Relaxed structures from a DFT study of a vacancy of Te beside a vacancy of Te across the layer in free-standing monolayer 2H-MoTe2

They can include metastable forms and reference structures, such as a clean host or a free molecule. Learned potentials proposed many of the starting structures, and made any amorphous part.

A slab (Mo36Te70, charge -1, net moment 1 μB), relaxed in HSE06:
106
Lattice="21.0747 0 0 -10.5374 18.2512 0 0 0 20" pbc="T T F"
Te 3.398 2.034 8.219
Te 6.989 2.034 8.223
Te 10.539 2.032 8.217
Te 14.089 2.034 8.223
Te 17.68 2.033 8.22
Te 5.252 5.056 8.204
Te 8.776 5.071 8.218
Te 12.302 5.071 8.218
Te 15.826 5.055 8.204
Te -3.489 8.052 8.228
Te 0.001 8.052 8.205
Te 3.492 8.053 8.227
Te 7.019 8.113 8.22
Te 10.539 8.123 8.214
Te 14.058 8.113 8.22
Te -1.756 11.128 8.222
Te 1.757 11.128 8.222
Te -5.274 11.155 8.219
Te 5.276 11.155 8.219
Te 8.785 11.181 8.219
Te 12.292 11.181 8.219
Te -3.523 14.198 8.22
Te 0 14.188 8.214
Te 3.524 14.197 8.22
Te -7.063 14.258 8.228
Te 7.064 14.257 8.228
Te 10.538 14.257 8.206
Te -1.764 17.242 8.221
Te 1.766 17.242 8.221
Te -5.291 17.254 8.205
Te 5.293 17.253 8.204
Te -8.888 17.424 8.242
Te 8.889 17.422 8.242
Te -1.689 4.872 8.26
Te 1.694 4.873 8.261
Mo 3.501 0.026 10
Mo 7 0 10
Mo 10.538 0.006 10
Mo 14.076 -0.001 10
Mo 17.575 0.025 10
Mo 0.002 0.513 10
Mo -1.49 2.74 10
Mo 1.496 2.739 10
Mo 8.771 3.041 10
Mo 12.307 3.041 10
Mo 5.219 3.055 10
Mo 15.859 3.055 10
Mo 0.001 6.031 10
Mo 3.5 6 10
Mo 17.579 5.999 10
Mo 7.01 6.075 10
Mo 10.539 6.092 10
Mo 14.068 6.075 10
Mo -5.254 9.114 10
Mo -1.735 9.085 10
Mo 1.737 9.085 10
Mo 5.256 9.114 10
Mo 8.785 9.138 10
Mo 12.293 9.138 10
Mo -7.031 12.199 10
Mo -3.516 12.161 10
Mo 0.001 12.158 10
Mo 3.517 12.161 10
Mo 7.033 12.198 10
Mo 10.539 12.216 10
Mo -5.278 15.24 10
Mo -1.755 15.206 10
Mo 1.756 15.206 10
Mo 5.278 15.24 10
Mo 8.838 15.3 10
Mo 12.238 15.301 10
Te -1.689 4.872 11.74
Te 1.694 4.873 11.739
Te 3.398 2.034 11.781
Te 6.989 2.034 11.778
Te 10.539 2.032 11.784
Te 14.089 2.034 11.777
Te 17.68 2.033 11.78
Te 5.252 5.056 11.796
Te 8.776 5.071 11.782
Te 12.302 5.071 11.782
Te 15.827 5.055 11.796
Te -3.489 8.052 11.772
Te 0.001 8.052 11.796
Te 3.492 8.053 11.773
Te 7.019 8.113 11.78
Te 10.539 8.123 11.786
Te 14.058 8.113 11.78
Te -1.756 11.128 11.778
Te 1.757 11.128 11.778
Te -5.274 11.155 11.781
Te 5.276 11.155 11.781
Te 8.785 11.181 11.781
Te 12.292 11.181 11.781
Te -3.523 14.198 11.78
Te 0 14.188 11.786
Te 3.524 14.197 11.78
Te -7.063 14.258 11.771
Te 7.064 14.257 11.772
Te 10.538 14.257 11.794
Te -1.764 17.242 11.779
Te 1.766 17.242 11.779
Te -5.292 17.254 11.795
Te 5.293 17.253 11.795
Te -8.888 17.424 11.758
Te 8.889 17.422 11.757

A slab (Mo36Te70, charge -2), relaxed in HSE06:
106
Lattice="21.0747 0 0 -10.5374 18.2512 0 0 0 20" pbc="T T F"
Te 3.531 2.013 8.172
Te 7.031 2.017 8.233
Te 10.551 2.026 8.214
Te 14.077 2.03 8.219
Te 17.644 2.027 8.219
Te -1.738 4.867 8.241
Te 5.257 5.056 8.201
Te 8.777 5.076 8.217
Te 12.292 5.078 8.222
Te 15.802 5.063 8.204
Te -0.008 8.005 8.209
Te 3.479 8.014 8.225
Te -3.504 8.06 8.232
Te 7.016 8.12 8.225
Te 10.533 8.14 8.215
Te 14.045 8.13 8.219
Te -1.757 11.11 8.218
Te 1.751 11.094 8.23
Te 5.265 11.14 8.219
Te -5.284 11.172 8.22
Te 8.784 11.204 8.22
Te 12.285 11.214 8.227
Te -3.512 14.187 8.227
Te 0.005 14.163 8.212
Te 3.514 14.177 8.217
Te -7.075 14.304 8.234
Te 7.046 14.255 8.232
Te 10.538 14.313 8.211
Te -5.23 17.232 8.175
Te -1.735 17.221 8.212
Te 1.762 17.224 8.22
Te 5.26 17.243 8.2
Te 8.814 17.407 8.204
Te 1.664 4.722 8.345
Te -8.902 17.569 8.324
Mo 17.522 0.016 10
Mo 3.669 0.066 10
Mo -0.24 0.563 10
Mo 1.639 2.478 10
Mo -1.55 2.73 10
Mo 8.8 3.044 10
Mo 12.306 3.039 10
Mo 5.265 3.062 10
Mo 15.828 3.061 10
Mo -0.071 5.979 10
Mo 3.495 5.966 10
Mo 17.554 6.001 10
Mo 7.012 6.079 10
Mo 10.529 6.106 10
Mo 14.053 6.092 10
Mo 1.733 9.042 10
Mo -5.271 9.131 10
Mo -1.735 9.075 10
Mo 5.238 9.1 10
Mo 8.782 9.159 10
Mo 12.285 9.159 10
Mo -3.51 12.147 10
Mo -0.006 12.137 10
Mo 3.51 12.143 10
Mo -7.032 12.232 10
Mo 7.017 12.193 10
Mo 10.529 12.256 10
Mo -5.261 15.249 10
Mo -1.734 15.194 10
Mo 1.754 15.184 10
Mo 5.254 15.232 10
Mo 8.807 15.317 10
Mo -8.841 15.363 10
Mo -3.494 18.21 10
Mo 0.009 18.247 10
Mo 3.52 18.244 10
Te 1.663 4.722 11.654
Te -8.902 17.569 11.676
Te 3.531 2.013 11.828
Te 7.032 2.017 11.767
Te 10.551 2.026 11.785
Te 14.077 2.03 11.78
Te 17.643 2.027 11.781
Te -1.738 4.867 11.759
Te 5.257 5.056 11.798
Te 8.777 5.076 11.783
Te 12.292 5.078 11.777
Te 15.802 5.063 11.795
Te -0.008 8.005 11.79
Te 3.479 8.014 11.775
Te -3.504 8.06 11.767
Te 7.016 8.12 11.774
Te 10.533 8.14 11.784
Te 14.045 8.13 11.781
Te -1.757 11.11 11.781
Te 1.751 11.094 11.77
Te 5.265 11.14 11.781
Te -5.284 11.172 11.78
Te 8.784 11.205 11.779
Te 12.285 11.214 11.772
Te -3.512 14.187 11.773
Te 0.005 14.163 11.788
Te 3.514 14.177 11.782
Te -7.075 14.304 11.766
Te 7.046 14.255 11.767
Te 10.538 14.313 11.789
Te -5.23 17.232 11.825
Te -1.735 17.221 11.788
Te 1.762 17.224 11.779
Te 5.26 17.243 11.8
Te 8.814 17.407 11.795

A slab (Mo36Te70), relaxed in rev-vdW-DF2:
106
Lattice="21.2289 0 0 -10.6145 18.3848 0 0 0 20" pbc="T T F"
Te 10.615 2.05 8.199
Te 3.346 2.069 8.215
Te 7.017 2.054 8.199
Te 14.213 2.054 8.197
Te 17.884 2.069 8.213
Te -1.693 4.928 8.213
Te 1.697 4.928 8.214
Te 5.279 5.09 8.186
Te 8.836 5.103 8.194
Te 12.395 5.103 8.193
Te 15.952 5.091 8.185
Te -3.516 8.114 8.198
Te 0.001 8.111 8.192
Te 3.518 8.114 8.198
Te 7.068 8.165 8.194
Te 10.616 8.172 8.189
Te 14.163 8.165 8.193
Te -5.311 11.233 8.198
Te -1.77 11.214 8.2
Te 1.772 11.214 8.199
Te 5.314 11.233 8.197
Te 8.848 11.247 8.193
Te 12.384 11.247 8.194
Te -7.113 14.347 8.198
Te -3.557 14.309 8.201
Te 0.001 14.3 8.196
Te 3.559 14.309 8.198
Te 7.117 14.347 8.197
Te 10.616 14.334 8.185
Te -5.358 17.394 8.193
Te -1.786 17.377 8.201
Te 1.788 17.377 8.199
Te 5.361 17.395 8.191
Te -8.961 17.517 8.214
Te 8.966 17.519 8.213
Mo 3.472 0.04 10.001
Mo 7.037 0.011 10.002
Mo 10.616 0.008 10.001
Mo 14.195 0.012 10
Mo 17.761 0.04 9.999
Mo 0.002 0.449 10
Mo -1.38 2.841 10
Mo 1.382 2.841 10.001
Mo 5.22 3.07 10.001
Mo 8.821 3.061 10.001
Mo 12.41 3.062 10
Mo 16.01 3.07 9.999
Mo 0.002 6.049 10
Mo 3.5 6.05 10
Mo 7.056 6.117 10
Mo 10.616 6.128 10
Mo 14.175 6.117 9.999
Mo 17.732 6.05 9.999
Mo -5.29 9.172 10
Mo -1.757 9.152 10
Mo 1.759 9.152 10
Mo 5.293 9.173 9.999
Mo 8.846 9.194 9.999
Mo 12.386 9.194 10
Mo 0.001 12.248 10
Mo -7.084 12.281 10
Mo -3.543 12.254 10.001
Mo 3.545 12.254 9.999
Mo 7.088 12.281 9.999
Mo 10.615 12.282 9.999
Mo -1.775 15.326 10.001
Mo 1.778 15.326 10
Mo -5.336 15.352 10.001
Mo 5.338 15.351 9.999
Mo 8.895 15.396 9.999
Mo 12.336 15.394 10
Te 3.346 2.069 11.787
Te 7.017 2.054 11.803
Te 10.616 2.05 11.803
Te 14.214 2.054 11.802
Te 17.884 2.069 11.785
Te -1.693 4.927 11.786
Te 1.697 4.928 11.787
Te 5.279 5.091 11.815
Te 8.836 5.104 11.806
Te 12.395 5.103 11.806
Te 15.952 5.091 11.814
Te -3.516 8.114 11.802
Te 0.001 8.111 11.808
Te 3.518 8.115 11.802
Te 7.068 8.165 11.806
Te 10.616 8.172 11.81
Te 14.163 8.165 11.806
Te -5.312 11.232 11.802
Te -1.77 11.214 11.801
Te 1.773 11.214 11.801
Te 5.314 11.233 11.801
Te 8.848 11.247 11.805
Te 12.383 11.247 11.806
Te -7.114 14.347 11.803
Te -3.557 14.309 11.802
Te 0.002 14.3 11.806
Te 3.56 14.309 11.801
Te 7.117 14.347 11.801
Te 10.615 14.334 11.814
Te -5.359 17.394 11.81
Te -1.785 17.377 11.802
Te 1.789 17.377 11.801
Te 5.361 17.394 11.807
Te -8.962 17.517 11.786
Te 8.966 17.519 11.786

A slab (Mo36Te70, charge -1, net moment 1 μB), relaxed in rev-vdW-DF2:
106
Lattice="21.2289 0 0 -10.6145 18.3848 0 0 0 20" pbc="T T F"
Te 7.036 2.046 8.198
Te 10.614 2.044 8.196
Te 14.192 2.046 8.198
Te 17.813 2.049 8.194
Te 3.415 2.05 8.195
Te -1.704 4.896 8.238
Te 1.705 4.899 8.237
Te 5.287 5.09 8.184
Te 8.838 5.105 8.195
Te 12.391 5.104 8.195
Te 15.942 5.089 8.184
Te -3.516 8.107 8.201
Te 0 8.095 8.19
Te 3.515 8.108 8.201
Te 7.068 8.17 8.197
Te 10.614 8.18 8.193
Te 14.161 8.17 8.197
Te -5.312 11.234 8.198
Te -1.77 11.204 8.199
Te 1.768 11.204 8.199
Te 5.311 11.234 8.198
Te 8.847 11.262 8.197
Te 12.381 11.262 8.197
Te -3.55 14.299 8.197
Te -0.001 14.288 8.194
Te 3.548 14.298 8.197
Te -7.113 14.36 8.203
Te 7.111 14.359 8.202
Te 10.614 14.362 8.188
Te -5.338 17.381 8.185
Te -1.781 17.366 8.198
Te 1.778 17.366 8.198
Te 5.335 17.38 8.185
Te 8.951 17.547 8.22
Te -8.956 17.55 8.222
Mo 3.522 0.038 10
Mo 7.05 -0.001 10
Mo 10.613 0.001 10
Mo 14.177 -0.001 10
Mo 17.705 0.035 10
Mo -0.008 0.523 10
Mo -1.498 2.748 10
Mo 1.497 2.755 10
Mo 5.251 3.069 10
Mo 8.829 3.059 10
Mo 12.399 3.059 10
Mo 15.976 3.068 10
Mo 0.001 6.047 10
Mo 3.514 6.044 10
Mo 17.715 6.043 10
Mo 7.06 6.119 10
Mo 10.614 6.132 10
Mo 14.169 6.119 10
Mo -1.752 9.146 10
Mo 1.752 9.146 10
Mo -5.29 9.176 10
Mo 5.29 9.176 10
Mo 8.844 9.204 10
Mo 12.384 9.204 10
Mo -3.539 12.248 10
Mo -0.001 12.24 10
Mo 3.538 12.247 10
Mo -7.081 12.289 10
Mo 7.08 12.288 10
Mo 10.614 12.302 10
Mo -5.318 15.347 10
Mo -1.772 15.316 10
Mo 1.77 15.315 10
Mo 5.316 15.346 10
Mo -8.89 15.416 10
Mo 8.887 15.415 10
Te 7.036 2.046 11.802
Te 10.614 2.044 11.804
Te 14.192 2.046 11.802
Te 17.813 2.049 11.806
Te 3.415 2.05 11.806
Te -1.704 4.896 11.763
Te 1.705 4.899 11.763
Te 5.287 5.09 11.816
Te 8.838 5.105 11.805
Te 12.391 5.105 11.805
Te 15.942 5.089 11.816
Te -3.516 8.107 11.798
Te 0 8.095 11.81
Te 3.515 8.108 11.798
Te 7.068 8.17 11.803
Te 10.614 8.18 11.807
Te 14.161 8.17 11.803
Te -5.312 11.234 11.801
Te -1.77 11.204 11.801
Te 1.768 11.204 11.801
Te 5.311 11.234 11.801
Te 8.847 11.262 11.803
Te 12.381 11.262 11.803
Te -3.55 14.299 11.803
Te -0.001 14.288 11.806
Te 3.548 14.298 11.803
Te -7.113 14.36 11.797
Te 7.111 14.359 11.797
Te 10.614 14.362 11.811
Te -5.338 17.381 11.815
Te -1.78 17.366 11.802
Te 1.778 17.365 11.802
Te 5.335 17.38 11.815
Te 8.951 17.547 11.781
Te -8.956 17.55 11.778

A slab (Mo36Te70, charge -2), relaxed in rev-vdW-DF2:
106
Lattice="21.2289 0 0 -10.6145 18.3848 0 0 0 20" pbc="T T F"
Te 3.547 2.029 8.155
Te 7.081 2.029 8.205
Te 10.627 2.038 8.194
Te 14.179 2.041 8.194
Te 17.772 2.042 8.194
Te -1.746 4.901 8.221
Te 5.294 5.09 8.182
Te 8.84 5.109 8.196
Te 12.383 5.111 8.199
Te 15.92 5.096 8.183
Te -3.526 8.116 8.207
Te -0.005 8.065 8.188
Te 3.505 8.076 8.202
Te 7.067 8.177 8.202
Te 10.611 8.197 8.196
Te 14.152 8.186 8.198
Te -1.769 11.19 8.197
Te 1.765 11.178 8.205
Te 5.303 11.221 8.197
Te -5.319 11.25 8.199
Te 8.848 11.284 8.198
Te 12.377 11.293 8.205
Te -3.539 14.29 8.203
Te 0.005 14.267 8.191
Te 3.541 14.28 8.195
Te -7.123 14.404 8.211
Te 7.097 14.356 8.206
Te 10.615 14.413 8.192
Te -1.752 17.347 8.191
Te 1.776 17.349 8.197
Te -5.276 17.359 8.152
Te 5.304 17.368 8.18
Te 8.885 17.532 8.184
Te 1.677 4.771 8.314
Te -8.969 17.685 8.296
Mo 17.658 0.018 9.999
Mo 3.686 0.062 10
Mo -0.231 0.569 9.999
Mo 1.639 2.526 9.999
Mo -1.559 2.747 9.999
Mo 5.307 3.075 10
Mo 8.859 3.061 10
Mo 12.399 3.058 10
Mo 15.944 3.073 10
Mo -0.063 6.027 10
Mo 3.513 6.016 10
Mo 17.689 6.047 10
Mo 7.063 6.123 10
Mo 10.608 6.145 10
Mo 14.157 6.132 10
Mo -1.747 9.14 10
Mo 1.747 9.116 10
Mo -5.301 9.193 10
Mo 5.275 9.166 10
Mo 8.843 9.224 10
Mo 12.379 9.224 10
Mo -3.533 12.238 10
Mo -0.004 12.225 10
Mo 3.534 12.233 10
Mo -7.079 12.32 10
Mo 7.067 12.284 10
Mo 10.607 12.34 10
Mo -1.751 15.304 10
Mo 1.768 15.297 10
Mo 5.294 15.339 10
Mo -5.297 15.359 10
Mo 8.861 15.428 10
Mo -8.898 15.475 10
Mo -3.526 18.346 10
Mo 0.01 18.376 10
Mo 3.546 18.376 10
Te 1.677 4.771 11.685
Te -8.969 17.685 11.703
Te 3.547 2.029 11.844
Te 7.081 2.029 11.795
Te 10.627 2.038 11.806
Te 14.179 2.041 11.805
Te 17.773 2.041 11.805
Te -1.746 4.901 11.777
Te 5.294 5.09 11.818
Te 8.84 5.109 11.804
Te 12.383 5.111 11.8
Te 15.921 5.096 11.816
Te -3.526 8.116 11.793
Te -0.005 8.065 11.812
Te 3.505 8.076 11.798
Te 7.067 8.177 11.798
Te 10.611 8.197 11.804
Te 14.152 8.186 11.802
Te -1.769 11.19 11.803
Te 1.765 11.178 11.795
Te 5.303 11.221 11.803
Te -5.319 11.25 11.802
Te 8.848 11.284 11.802
Te 12.377 11.293 11.795
Te -3.539 14.29 11.798
Te 0.005 14.267 11.809
Te 3.541 14.28 11.805
Te -7.123 14.404 11.789
Te 7.097 14.356 11.794
Te 10.615 14.413 11.808
Te -1.752 17.347 11.809
Te 1.776 17.349 11.803
Te -5.276 17.359 11.848
Te 5.304 17.368 11.82
Te 8.885 17.532 11.814
